Relaxed structures from a DFT study of atomic Ru adsorbed on Ru(0001)

They can include metastable forms and reference structures, such as a clean host or a free molecule. Learned potentials proposed many of the starting structures, and made any amorphous part.

A slab (Ru65), relaxed in rev-vdW-DF2 with the first 32 atoms held:
65
Lattice="10.8425 0 0 -5.4212 9.3898 0 0 0 22.5" pbc="T T F"
Ru 0 1.565 6
Ru 2.711 1.565 6
Ru 5.421 1.565 6
Ru 8.132 1.565 6
Ru -1.355 3.912 6
Ru 1.355 3.912 6
Ru 4.066 3.912 6
Ru 6.777 3.912 6
Ru -2.711 6.26 6
Ru 0 6.26 6
Ru 2.711 6.26 6
Ru 5.421 6.26 6
Ru -4.066 8.607 6
Ru -1.355 8.607 6
Ru 1.355 8.607 6
Ru 4.066 8.607 6
Ru 1.355 0.783 8.138
Ru 4.066 0.783 8.138
Ru 6.777 0.783 8.138
Ru 9.487 0.783 8.138
Ru 0 3.13 8.138
Ru 2.711 3.13 8.138
Ru 5.421 3.13 8.138
Ru 8.132 3.13 8.138
Ru -1.355 5.477 8.138
Ru 1.355 5.477 8.138
Ru 4.066 5.477 8.138
Ru 6.777 5.477 8.138
Ru -2.711 7.825 8.138
Ru 0 7.825 8.138
Ru 2.711 7.825 8.138
Ru 5.421 7.825 8.138
Ru 0.003 1.567 10.264
Ru 2.717 1.561 10.267
Ru 5.426 1.564 10.262
Ru 8.137 1.562 10.272
Ru -1.348 3.908 10.259
Ru 1.367 3.914 10.279
Ru 4.067 3.911 10.28
Ru 6.779 3.909 10.262
Ru 2.715 6.249 10.279
Ru -2.708 6.257 10.264
Ru 0.006 6.257 10.265
Ru 5.427 6.257 10.267
Ru -4.061 8.605 10.263
Ru -1.351 8.607 10.264
Ru 1.362 8.603 10.259
Ru 4.065 8.604 10.264
Ru 1.342 0.781 12.333
Ru 4.078 0.777 12.335
Ru 0.02 3.143 12.342
Ru 2.711 3.116 12.332
Ru 5.411 3.136 12.342
Ru -1.364 5.469 12.331
Ru 1.349 5.481 12.333
Ru 4.078 5.484 12.332
Ru 6.787 5.47 12.335
Ru -2.707 7.823 12.325
Ru 0.003 7.837 12.331
Ru 2.709 7.801 12.341
Ru 5.416 7.837 12.333
Ru 6.652 0.705 12.399
Ru 9.606 0.714 12.395
Ru 8.137 3.277 12.399
Ru 8.129 1.567 14.049

A slab (Ru65), relaxed in rev-vdW-DF2 with the first 32 atoms held:
65
Lattice="10.8425 0 0 -5.4212 9.3898 0 0 0 22.5" pbc="T T F"
Ru 0 1.565 6
Ru 2.711 1.565 6
Ru 5.421 1.565 6
Ru 8.132 1.565 6
Ru -1.355 3.912 6
Ru 1.355 3.912 6
Ru 4.066 3.912 6
Ru 6.777 3.912 6
Ru -2.711 6.26 6
Ru 0 6.26 6
Ru 2.711 6.26 6
Ru 5.421 6.26 6
Ru -4.066 8.607 6
Ru -1.355 8.607 6
Ru 1.355 8.607 6
Ru 4.066 8.607 6
Ru 1.355 0.783 8.138
Ru 4.066 0.783 8.138
Ru 6.777 0.783 8.138
Ru 9.487 0.783 8.138
Ru 0 3.13 8.138
Ru 2.711 3.13 8.138
Ru 5.421 3.13 8.138
Ru 8.132 3.13 8.138
Ru -1.355 5.477 8.138
Ru 1.355 5.477 8.138
Ru 4.066 5.477 8.138
Ru 6.777 5.477 8.138
Ru -2.711 7.825 8.138
Ru 0 7.825 8.138
Ru 2.711 7.825 8.138
Ru 5.421 7.825 8.138
Ru 1.374 3.92 10.232
Ru 6.771 3.916 10.235
Ru 4.069 8.587 10.232
Ru -0.009 1.57 10.278
Ru 2.712 1.566 10.276
Ru 5.428 1.565 10.276
Ru 8.148 1.566 10.274
Ru -1.348 3.898 10.274
Ru 4.072 3.909 10.268
Ru -2.707 6.254 10.276
Ru 0.003 6.253 10.272
Ru 2.713 6.259 10.263
Ru 5.427 6.256 10.268
Ru -4.066 8.605 10.275
Ru -1.351 8.605 10.272
Ru 1.363 8.608 10.272
Ru 1.369 0.775 12.343
Ru 4.064 0.782 12.331
Ru 6.758 0.769 12.35
Ru 2.696 3.128 12.324
Ru 5.443 3.132 12.326
Ru -1.353 5.501 12.35
Ru 1.35 5.463 12.325
Ru 4.064 5.478 12.323
Ru 6.786 5.458 12.326
Ru -2.711 7.826 12.331
Ru 0.005 7.822 12.328
Ru 2.72 7.837 12.325
Ru 5.416 7.838 12.324
Ru 9.474 0.625 12.441
Ru 0.13 3.22 12.441
Ru 8.015 3.197 12.435
Ru -1.328 2.331 14.074
